Relaxed point defects in In6MoO12 (R-3)

Each is one defect in a periodic cell, named by the atoms that it adds and removes. Nearby atoms may have rearranged, and its site needn't be the most stable one. Unless it was free, the lattice is the bulk crystal's, which may come from another functional.

Mg in place of one In atom (In23MgMo4O48, charge -1), loosely relaxed in r2SCAN:
76
Lattice="-4.7544 -8.2349 0 4.7544 -8.2349 0 0 -5.49 11.9321" pbc="T T T"
Mo 0.002 -16.463 0.015
In 0.862 -13.02 0.182
In -2.216 -10.688 0.188
In 1.363 -9.2 0.201
O -1.142 -12.607 0.549
O -0.847 -9.177 0.544
O 1.977 -11.143 0.555
O 0.908 -15.167 1.077
O -4.08 -9.714 1.056
O 3.167 -8.115 1.09
O -0.887 -6.82 1.889
O 1.59 -5.636 1.891
O -0.705 -4.054 1.919
O 0.831 -12.786 2.424
O -1.972 -10.794 2.437
O 1.13 -9.335 2.443
In -1.409 -12.767 2.784
In 2.189 -11.261 2.811
In -0.865 -8.92 2.824
Mo -0.035 -5.514 2.961
In -3.879 -10.293 3.202
In 2.548 -7.956 3.209
In 1.245 -14.673 3.253
O 3.628 -9.89 3.522
O -2.784 -8.368 3.53
O -0.907 -14.629 3.588
O 0.676 -6.938 4.029
O -1.589 -5.384 4.039
O 0.969 -4.173 3.992
O -0.861 -12.171 4.84
O 1.652 -11.2 4.926
O -0.64 -9.429 4.962
O -3.879 -10.051 5.437
O 2.795 -8.083 5.403
O 1.056 -14.803 5.456
Mg -0.917 -14.591 5.733
In 3.35 -10.032 5.781
In -2.574 -8.456 5.782
Mo -0.047 -11.016 5.976
In -3.436 -12.006 6.13
In 0.873 -7.57 6.136
In 2.475 -13.411 6.162
O -2.677 -13.898 6.464
O 3.904 -11.944 6.521
O -1.137 -7.08 6.52
O 1 -9.632 6.994
O 0.688 -12.361 7.09
O -1.571 -10.865 7.05
O -0.632 -15.098 7.791
O -0.895 -17.8 7.883
O 1.658 -16.674 7.943
O 2.771 -13.545 8.426
O -3.609 -12.098 8.374
O 0.863 -7.266 8.399
In -2.531 -13.972 8.674
In -1.332 -7.254 8.749
In 3.923 -11.628 8.774
Mo -0.035 -16.426 8.897
In -2.271 -10.645 9.144
In 1.339 -9.201 9.106
In 0.892 -13 9.169
O -1.129 -12.638 9.482
O 2.008 -11.12 9.516
O -0.836 -9.181 9.5
O 0.631 -18.017 10
O -1.599 -16.33 9.994
O 0.887 -15.166 10.009
O -3.169 -13.876 10.861
O 4.055 -12.296 10.884
O -0.964 -6.809 10.888
O 0.864 -12.782 11.38
O -1.976 -10.823 11.389
O 1.131 -9.321 11.373
In -1.35 -12.772 11.705
In 2.203 -11.232 11.734
In -0.866 -8.905 11.737

Mg in place of one In atom (In23MgMo4O48, charge +1), loosely relaxed in r2SCAN:
76
Lattice="-4.7544 -8.2349 0 4.7544 -8.2349 0 0 -5.49 11.9321" pbc="T T T"
In 0.874 -13.049 0.226
In 1.286 -9.177 0.201
In -2.268 -10.63 0.255
O 2.003 -11.113 0.483
O -1.153 -12.574 0.554
O -0.888 -9.169 0.567
O 1.015 -15.119 0.959
O -4.108 -9.626 1.141
O 3.166 -8.034 1.072
O -0.739 -4.127 1.867
O -1.049 -6.825 1.967
O 1.568 -5.588 1.959
O 0.873 -12.751 2.396
O 1.141 -9.304 2.402
O -2.01 -10.803 2.516
In 2.23 -11.215 2.698
In -1.289 -12.76 2.768
In -0.857 -8.873 2.857
In 1.434 -14.718 2.993
Mo -0.022 -5.48 3.011
In 2.592 -7.942 3.188
In -3.89 -10.219 3.262
O -0.723 -14.667 3.549
O 3.606 -9.887 3.535
O -2.789 -8.347 3.726
O 0.653 -6.958 3.998
O -1.736 -5.453 4.112
O 0.736 -4.194 4.102
O 1.569 -11.169 4.791
O -0.887 -12.34 4.904
O -0.584 -9.486 4.93
O 2.779 -8.022 5.363
O -3.963 -10.082 5.46
Mg -1.053 -14.466 5.598
In 3.328 -9.975 5.798
Mo 0.064 -11.076 5.86
In -2.463 -8.74 5.924
In 0.847 -7.589 6.123
O 0.809 -15 6.225
In 2.526 -13.516 6.203
In -3.458 -11.989 6.215
O 3.825 -11.915 6.538
O -1.193 -7.166 6.491
O -2.721 -13.901 6.552
O -1.626 -10.785 6.919
O 1.098 -9.638 6.935
O 0.753 -12.27 7.082
O -0.022 -14.952 7.474
O -0.862 -17.743 7.88
O 1.749 -16.867 8.062
O 0.766 -7.269 8.347
O 2.769 -13.592 8.428
O -3.637 -12.024 8.446
In 3.851 -11.701 8.741
In -1.348 -7.305 8.746
In -2.632 -14.01 8.764
Mo 0.086 -16.566 9.004
In -2.063 -10.743 9.021
In 1.396 -9.177 9.031
In 0.867 -13.057 9.16
O -1.145 -12.705 9.451
O 1.993 -11.121 9.511
O -0.757 -9.213 9.489
O -1.611 -15.949 9.628
O 0.934 -15.147 9.984
O 0.437 -17.865 10.159
O -3.185 -13.918 10.884
O 4.054 -12.276 10.881
O -0.912 -6.819 10.869
O -2.019 -10.798 11.255
O 1.197 -9.236 11.325
O 0.81 -12.742 11.4
In 2.191 -11.217 11.734
In -0.854 -8.974 11.685
In -1.444 -12.747 11.753
Mo 4.696 -13.755 11.896

Mg in place of one In atom (In23MgMo4O48, charge +3), loosely relaxed in r2SCAN:
76
Lattice="-4.7544 -8.2349 0 4.7544 -8.2349 0 0 -5.49 11.9321" pbc="T T T"
In 1.364 -9.209 0.103
In -2.253 -10.711 0.186
In 0.9 -13.082 0.375
O -0.87 -9.208 0.458
O -1.15 -12.66 0.562
O 1.978 -11.145 0.567
O 3.073 -7.983 0.993
O 0.488 -1.576 1.035
O 0.833 -15.211 1.113
O -0.898 -6.827 1.877
O 1.539 -5.733 1.952
O -0.827 -4.051 2.05
O -2.068 -10.782 2.412
O 1.075 -9.275 2.385
O 0.796 -12.771 2.551
In -0.945 -8.942 2.702
In -1.503 -12.745 2.762
In 2.116 -11.119 2.788
In 2.425 -7.732 2.978
Mo -0.159 -5.533 2.997
In 1.141 -14.767 3.192
In -4.002 -10.247 3.177
O -2.805 -8.396 3.573
O -0.967 -14.556 3.748
O 3.496 -9.62 3.716
O 0.859 -4.193 3.958
O 0.733 -6.953 4.124
O -1.695 -5.616 4.112
O 1.638 -11.276 4.912
O -0.605 -9.453 4.882
O -1.197 -12.013 4.958
O -3.867 -10.157 5.425
O 0.872 -15.165 5.615
Mg -0.853 -13.843 5.711
Mo 0.03 -10.911 5.81
In 3.402 -10.027 5.839
In -2.527 -8.659 5.832
In -3.525 -12.121 6.046
In 2.485 -13.488 6.192
In 0.784 -7.425 6.174
O -0.406 -15.746 6.258
O -2.669 -13.964 6.511
O 3.887 -11.994 6.488
O -1.261 -7.149 6.504
O 1.511 -9.368 6.669
O 0.606 -12.688 6.8
O -0.836 -10.583 7.326
O -0.497 -15.262 7.577
O -0.75 -17.882 7.895
O 1.742 -16.945 8.009
O -3.525 -11.989 8.283
O 2.765 -13.572 8.399
O 0.723 -7.255 8.386
In -2.638 -14.01 8.738
In 3.914 -11.757 8.704
In -1.465 -7.308 8.785
In 0.851 -12.973 9.016
In 1.302 -9.195 9.036
Mo 0.047 -16.705 9.103
In -2.137 -10.677 9.158
O -1.166 -12.713 9.417
O 1.982 -11.115 9.367
O -0.813 -9.15 9.621
O -1.628 -16.199 9.801
O 0.899 -15.186 9.807
O 0.575 -17.987 10.211
O 4.097 -12.287 10.8
O 3.661 -14.984 10.901
O -3.212 -13.902 10.885
O 0.855 -12.808 11.254
O -1.997 -10.847 11.397
O 1.171 -9.354 11.353
In -1.314 -12.784 11.645
In 2.194 -11.281 11.709
In -0.82 -8.884 11.806
Mo 4.699 -13.72 11.866

Mg in place of one In atom (In23MgMo4O48, charge +2, atomic moments summing to 0.9 μB), loosely relaxed in r2SCAN:
76
Lattice="-4.7544 -8.2349 0 4.7544 -8.2349 0 0 -5.49 11.9321" pbc="T T T"
In 1.383 -9.225 0.093
In -2.206 -10.734 0.162
In 0.918 -13.098 0.386
O -1.12 -12.645 0.547
O -0.853 -9.214 0.466
O 1.987 -11.157 0.568
O 3.072 -7.994 0.971
O 0.845 -15.209 1.127
O 0.509 -1.515 1.059
O -0.874 -6.83 1.893
O 1.578 -5.723 1.9
O -0.743 -3.997 2.028
O -2.052 -10.781 2.382
O 1.094 -9.304 2.374
O 0.835 -12.775 2.539
In -0.92 -8.952 2.717
In -1.506 -12.748 2.774
In 2.146 -11.142 2.822
In 2.45 -7.78 2.967
Mo -0.088 -5.514 2.965
In -3.977 -10.27 3.205
In 1.163 -14.733 3.257
O -2.796 -8.406 3.533
O -0.985 -14.59 3.672
O 3.514 -9.653 3.722
O 0.997 -4.173 3.947
O 0.794 -6.963 4.104
O -1.495 -5.496 4.105
O -1.086 -12.113 4.91
O 1.642 -11.294 4.943
O -0.596 -9.488 4.859
O 1.057 -14.79 5.396
O -3.874 -10.103 5.46
Mg -0.775 -14.008 5.676
Mo -0.036 -10.931 5.843
In -2.678 -8.439 5.763
In 3.353 -10.051 5.882
In -3.489 -12.071 6.059
In 2.447 -13.438 6.168
In 0.812 -7.427 6.161
O -1.054 -15.995 6.28
O -2.657 -13.913 6.512
O 3.908 -12.008 6.502
O -1.216 -7.159 6.516
O 1.41 -9.426 6.749
O 0.584 -12.554 6.949
O -1.134 -10.598 7.221
O -0.778 -15.463 7.49
O 1.614 -16.743 7.948
O -0.762 -17.975 7.992
O -3.537 -11.996 8.318
O 2.752 -13.583 8.401
O 0.756 -7.249 8.389
In -2.648 -13.987 8.739
In 3.906 -11.806 8.736
In -1.413 -7.294 8.752
In 1.334 -9.193 9.045
Mo 0.078 -16.734 9.1
In 0.861 -12.959 9.067
In -2.114 -10.74 9.191
O 1.979 -11.121 9.425
O -1.169 -12.724 9.455
O -0.832 -9.167 9.557
O -1.635 -16.249 9.824
O 0.776 -15.131 9.797
O 0.711 -17.958 10.216
O 4.116 -12.275 10.825
O 3.67 -15.007 10.892
O -3.207 -13.903 10.882
O 0.863 -12.81 11.286
O -1.96 -10.858 11.426
O 1.16 -9.334 11.355
In -1.293 -12.796 11.682
In 2.235 -11.294 11.707
In -0.831 -8.891 11.779
Mo 4.737 -13.741 11.913
